Relaxed structures: La4Si2Sb

In La4Si2Sb, one Si atom in 8 was replaced by Ni, Ga or Bi. All runs used one cell of 28 atoms, in which the atoms and the lattice relaxed.

La4Si2Sb (I-42d), relaxed in HISS+SOC:
{"group": "I-42d", "cell": {"a": 9.494, "c": 9.405}, "sites": [["La", "16e", 0.0672, 0.6766, 0.9334], ["Sb", "4a", 0, 0, 0], ["Si", "8d", 0.1273, 0.75, 0.625]]}

Ni substituting for Si in La4Si2Sb (I-42d), 1 in 8, relaxed in r2SCAN:
28
Lattice="0 -0.0587 -9.3372 -9.6082 0 0 0 9.4405 0.0587" pbc="T T T"
La -3.063 0.589 -8.773
La -6.465 8.728 -8.689
Ni -5.883 2.309 -8.155
Si -3.576 7.029 -8.126
La -6.465 5.33 -7.563
La -3.063 4.028 -7.538
Sb -9.582 4.693 -6.953
La -8.998 1.594 -6.399
La -0.639 7.75 -6.342
Si -2.399 1.171 -5.873
Si -7.218 8.195 -5.794
La -5.518 1.674 -5.582
La -4.149 7.764 -5.235
Sb -4.813 4.656 -4.57
La -1.716 4.052 -4.01
La -7.892 5.301 -4.016
Si -8.499 2.338 -3.487
Si -1.256 7.058 -3.457
La -1.716 0.624 -2.964
La -7.892 8.815 -2.899
Sb -4.813 0.02 -2.403
La -4.149 6.352 -1.68
La -5.518 3.002 -1.392
Si -2.399 3.505 -1.1
Si -7.218 5.921 -1.121
La -8.998 3.082 -0.575
La -0.639 6.367 -0.573
Sb -9.582 9.424 0.038

Ni substituting for Si in La4Si2Sb (I-42d), 1 in 8, relaxed in PBEsol:
28
Lattice="0 -0.0452 -9.1997 -9.3754 0 0 0 9.2489 0.0454" pbc="T T T"
La -3.02 0.617 -8.67
La -6.284 8.546 -8.594
Ni -5.815 2.273 -8.038
Si -3.464 6.897 -8.016
La -3.02 3.929 -7.406
La -6.284 5.248 -7.437
Sb -9.351 4.586 -6.854
La -8.753 1.535 -6.317
La -0.656 7.617 -6.288
Si -2.354 1.159 -5.787
Si -7.037 8.003 -5.729
La -5.423 1.599 -5.392
La -4.015 7.611 -5.149
Sb -4.694 4.553 -4.493
La -1.641 3.942 -3.98
La -7.728 5.246 -3.98
Si -8.212 2.295 -3.439
Si -1.23 6.92 -3.416
La -1.641 0.649 -2.897
La -7.728 8.594 -2.852
Sb -4.694 0.038 -2.384
La -4.015 6.229 -1.683
La -5.423 2.991 -1.485
Si -2.354 3.431 -1.09
Si -7.037 5.837 -1.102
La -8.753 3.056 -0.56
La -0.656 6.223 -0.543
Sb -9.351 0.004 -0.023

Ni substituting for Si in La4Si2Sb (I-42d), 1 in 8, relaxed in HSE06:
28
Lattice="0 -0.0511 -9.3019 -9.5966 0 0 0 9.4307 0.0509" pbc="T T T"
La -3.046 0.579 -8.731
La -6.463 8.745 -8.656
Ni -5.86 2.313 -8.126
Si -3.564 7.028 -8.101
La -3.046 4.047 -7.522
La -6.463 5.312 -7.546
Sb -9.569 4.688 -6.938
La -9.019 1.6 -6.362
La -0.626 7.731 -6.319
Si -2.402 1.188 -5.844
Si -7.213 8.185 -5.777
La -5.503 1.676 -5.517
La -4.155 7.756 -5.229
Sb -4.803 4.66 -4.569
La -1.721 4.063 -3.993
La -7.875 5.291 -4.009
Si -8.475 2.339 -3.475
Si -1.257 7.054 -3.45
La -1.721 0.614 -2.958
La -7.875 8.816 -2.891
Sb -4.803 0.017 -2.382
La -4.155 6.351 -1.671
La -5.503 3.001 -1.434
Si -2.402 3.489 -1.107
Si -7.213 5.922 -1.123
La -9.019 3.077 -0.589
La -0.626 6.376 -0.581
Sb -9.569 9.42 0.038

Ni substituting for Si in La4Si2Sb (I-42d), 1 in 8, relaxed in HISS+SOC:
28
Lattice="0 -0.0502 -9.312 -9.6135 0 0 0 9.4478 0.0499" pbc="T T T"
La -3.048 0.577 -8.734
La -6.478 8.764 -8.664
Ni -5.854 2.318 -8.135
Si -3.57 7.042 -8.111
La -6.478 5.32 -7.557
La -3.048 4.059 -7.537
Sb -9.586 4.7 -6.947
La -9.04 1.609 -6.365
La -0.626 7.744 -6.322
Si -2.405 1.193 -5.848
Si -7.227 8.205 -5.785
La -5.506 1.687 -5.535
La -4.17 7.774 -5.24
Sb -4.812 4.674 -4.581
La -1.728 4.075 -3.994
La -7.889 5.297 -4.009
Si -8.491 2.343 -3.48
Si -1.258 7.067 -3.455
La -1.728 0.611 -2.965
La -7.889 8.837 -2.9
Sb -4.812 0.012 -2.378
La -4.17 6.36 -1.669
La -5.506 3 -1.424
Si -2.405 3.493 -1.111
Si -7.227 5.929 -1.124
La -9.04 3.077 -0.594
La -0.626 6.39 -0.587
Sb -9.586 9.434 0.038

Ga substituting for Si in La4Si2Sb (I-42d), 1 in 8, relaxed in r2SCAN:
28
Lattice="0 0.0005 -9.4429 -9.5217 0 0 0 9.4933 -0.0005" pbc="T T T"
Sb -9.518 9.491 -9.441
La -3.077 0.651 -8.832
La -6.434 8.803 -8.826
Ga -5.974 2.374 -8.263
Si -3.546 7.12 -8.263
La -3.077 4.097 -7.694
La -6.434 5.438 -7.699
Sb -9.518 4.75 -7.085
La -8.876 1.659 -6.457
La -0.652 7.827 -6.458
Si -2.378 1.212 -5.897
Si -7.147 8.292 -5.891
La -4.106 7.84 -5.353
La -5.423 1.667 -5.305
Sb -4.757 4.759 -4.723
La -1.679 4.094 -4.102
La -7.847 5.395 -4.108
Si -8.316 2.374 -3.541
Si -1.204 7.12 -3.541
La -1.679 0.653 -2.981
La -7.847 8.845 -2.975
Sb -4.757 9.481 -2.36
La -5.423 3.08 -1.777
La -4.106 6.4 -1.73
Si -2.378 3.535 -1.186
Si -7.147 5.948 -1.192
La -8.876 3.088 -0.625
La -0.652 6.414 -0.625

Ga substituting for Si in La4Si2Sb (I-42d), 1 in 8, relaxed in PBEsol:
28
Lattice="0 0.0008 -9.2929 -9.3301 0 0 0 9.2945 -0.0008" pbc="T T T"
Sb -9.316 0.005 -9.29
La -3.023 0.666 -8.725
La -6.278 8.569 -8.711
Ga -5.874 2.324 -8.132
Si -3.448 6.972 -8.132
La -6.278 5.374 -7.553
La -3.023 3.983 -7.538
Sb -9.316 4.643 -6.973
La -8.684 1.59 -6.368
La -0.667 7.681 -6.381
Si -2.339 1.206 -5.809
Si -7.001 8.103 -5.799
La -5.349 1.607 -5.188
La -3.989 7.701 -5.248
Sb -4.664 4.66 -4.652
La -1.627 3.977 -4.057
La -7.712 5.308 -4.066
Si -8.134 2.324 -3.485
Si -1.2 6.971 -3.485
La -1.627 0.671 -2.913
La -7.712 8.634 -2.905
Sb -4.664 9.282 -2.319
La -5.349 3.041 -1.782
La -3.989 6.241 -1.723
Si -2.339 3.442 -1.161
Si -7.001 5.839 -1.172
La -8.684 3.058 -0.602
La -0.667 6.261 -0.59

Ga substituting for Si in La4Si2Sb (I-42d), 1 in 8, relaxed in HSE06:
28
Lattice="0 0.0021 -9.4022 -9.515 0 0 0 9.487 -0.0021" pbc="T T T"
Sb -9.51 9.486 -9.403
La -3.062 0.638 -8.79
La -6.439 8.805 -8.793
Ga -5.978 2.374 -8.227
Si -3.537 7.117 -8.229
La -3.062 4.11 -7.665
La -6.439 5.429 -7.664
Sb -9.51 4.748 -7.054
La -8.886 1.666 -6.423
La -0.638 7.814 -6.427
Si -2.377 1.217 -5.872
Si -7.141 8.284 -5.87
La -5.405 1.67 -5.28
La -4.116 7.827 -5.336
Sb -4.753 4.756 -4.704
La -1.686 4.106 -4.078
La -7.835 5.378 -4.084
Si -8.306 2.373 -3.526
Si -1.206 7.116 -3.527
La -1.686 0.639 -2.975
La -7.835 8.854 -2.97
Sb -4.753 9.476 -2.351
La -5.405 3.075 -1.772
La -4.116 6.405 -1.718
Si -2.377 3.528 -1.18
Si -7.141 5.948 -1.185
La -8.886 3.079 -0.629
La -0.638 6.419 -0.627

Ga substituting for Si in La4Si2Sb (I-42d), 1 in 8, relaxed in HISS+SOC:
28
Lattice="0 0.0016 -9.4142 -9.529 0 0 0 9.5017 -0.0016" pbc="T T T"
Sb -9.527 9.499 -9.415
La -3.067 0.634 -8.794
La -6.453 8.829 -8.799
Ga -5.988 2.377 -8.238
Si -3.544 7.128 -8.239
La -3.067 4.119 -7.681
La -6.453 5.427 -7.679
Sb -9.527 4.756 -7.063
La -8.899 1.673 -6.428
La -0.635 7.824 -6.43
Si -2.379 1.217 -5.88
Si -7.152 8.297 -5.877
La -5.407 1.676 -5.297
La -4.127 7.835 -5.347
Sb -4.759 4.763 -4.708
La -1.689 4.118 -4.078
La -7.843 5.382 -4.084
Si -8.32 2.376 -3.531
Si -1.207 7.127 -3.532
La -1.689 0.635 -2.984
La -7.843 8.872 -2.979
Sb -4.759 9.491 -2.355
La -5.407 3.076 -1.765
La -4.127 6.419 -1.716
Si -2.379 3.535 -1.182
Si -7.152 5.957 -1.186
La -8.899 3.079 -0.633
La -0.635 6.43 -0.633

Bi substituting for Si in La4Si2Sb (I-42d), 1 in 8, relaxed in r2SCAN:
28
Lattice="0 0.0327 -9.4768 -9.508 0 0 0 9.5723 -0.0327" pbc="T T T"
La -3.031 0.652 -8.854
La -6.444 8.786 -8.906
Bi -6.01 2.422 -8.3
Si -3.524 7.208 -8.317
La -3.031 4.192 -7.747
La -6.444 5.63 -7.728
Sb -9.485 4.794 -7.119
La -8.935 1.684 -6.458
La -0.636 7.885 -6.515
Si -2.405 1.216 -5.916
Si -7.119 8.38 -5.948
La -4.085 7.909 -5.387
La -5.389 1.66 -5.226
Sb -4.753 4.81 -4.797
La -1.675 4.145 -4.125
La -7.84 5.448 -4.125
Si -8.294 2.405 -3.562
Si -1.197 7.191 -3.578
La -1.675 0.666 -2.999
La -7.84 8.935 -3.031
Sb -4.753 9.573 -2.359
La -5.389 3.151 -1.898
La -4.085 6.474 -1.769
Si -2.405 3.594 -1.208
Si -7.119 6.003 -1.208
La -8.935 3.127 -0.666
La -0.636 6.498 -0.641
Sb -9.485 0.017 -0.005

Bi substituting for Si in La4Si2Sb (I-42d), 1 in 8, relaxed in PBEsol:
28
Lattice="0 0.0259 -9.329 -9.3355 0 0 0 9.3725 -0.026" pbc="T T T"
Sb -9.301 0.042 -9.327
La -6.304 8.569 -8.768
La -2.984 0.662 -8.743
Bi -5.911 2.366 -8.169
Si -3.433 7.052 -8.182
La -2.984 4.07 -7.596
La -6.304 5.536 -7.597
Sb -9.301 4.689 -7.011
La -8.752 1.619 -6.37
La -0.653 7.738 -6.433
Si -2.369 1.212 -5.823
Si -6.992 8.198 -5.839
La -3.983 7.767 -5.276
La -5.323 1.609 -5.124
Sb -4.667 4.713 -4.73
La -1.629 4.029 -4.085
La -7.716 5.362 -4.09
Si -8.146 2.353 -3.505
Si -1.194 7.039 -3.518
La -1.629 0.677 -2.925
La -7.716 8.716 -2.945
Sb -4.667 9.366 -2.306
La -5.323 3.097 -1.886
La -3.983 6.311 -1.76
Si -2.369 3.493 -1.187
Si -6.992 5.88 -1.197
La -8.752 3.087 -0.64
La -0.653 6.34 -0.603

Bi substituting for Si in La4Si2Sb (I-42d), 1 in 8, relaxed in HSE06:
28
Lattice="0 0.0313 -9.436 -9.4858 0 0 0 9.5601 -0.0311" pbc="T T T"
La -6.434 8.79 -8.862
La -3.019 0.643 -8.814
Bi -5.996 2.417 -8.264
Si -3.513 7.197 -8.28
La -3.019 4.191 -7.714
La -6.434 5.605 -7.697
Sb -9.462 4.786 -7.087
La -0.625 7.866 -6.486
La -8.921 1.688 -6.431
Si -2.399 1.218 -5.891
Si -7.102 8.363 -5.922
La -4.087 7.889 -5.365
La -5.368 1.664 -5.208
Sb -4.742 4.801 -4.776
La -1.679 4.145 -4.1
La -7.815 5.434 -4.102
Si -1.2 7.182 -3.562
Si -8.269 2.402 -3.546
La -1.679 0.658 -2.992
La -7.815 8.93 -3.022
Sb -4.742 9.562 -2.348
La -5.368 3.14 -1.885
La -4.087 6.475 -1.758
Si -2.399 3.585 -1.201
Si -7.102 6.001 -1.201
La -8.921 3.115 -0.662
La -0.625 6.498 -0.638
Sb -9.462 0.018 -0.005

Bi substituting for Si in La4Si2Sb (I-42d), 1 in 8, relaxed in HISS+SOC:
28
Lattice="0 0.0314 -9.4442 -9.4983 0 0 0 9.5711 -0.0313" pbc="T T T"
La -6.445 8.804 -8.869
La -3.02 0.641 -8.819
Bi -6.003 2.42 -8.271
Si -3.52 7.206 -8.287
La -3.02 4.2 -7.724
La -6.445 5.608 -7.705
Sb -9.475 4.791 -7.093
La -0.621 7.872 -6.487
La -8.937 1.691 -6.433
Si -2.402 1.22 -5.897
Si -7.11 8.374 -5.93
La -4.096 7.895 -5.374
La -5.372 1.666 -5.217
Sb -4.749 4.805 -4.779
La -1.684 4.154 -4.098
La -7.825 5.436 -4.1
Si -1.2 7.19 -3.565
Si -8.278 2.405 -3.549
La -1.684 0.656 -3
La -7.825 8.944 -3.031
Sb -4.749 9.575 -2.351
La -5.372 3.144 -1.882
La -4.096 6.485 -1.756
Si -2.402 3.589 -1.201
Si -7.11 6.007 -1.2
La -8.937 3.118 -0.666
La -0.621 6.508 -0.643
Sb -9.475 0.019 -0.006
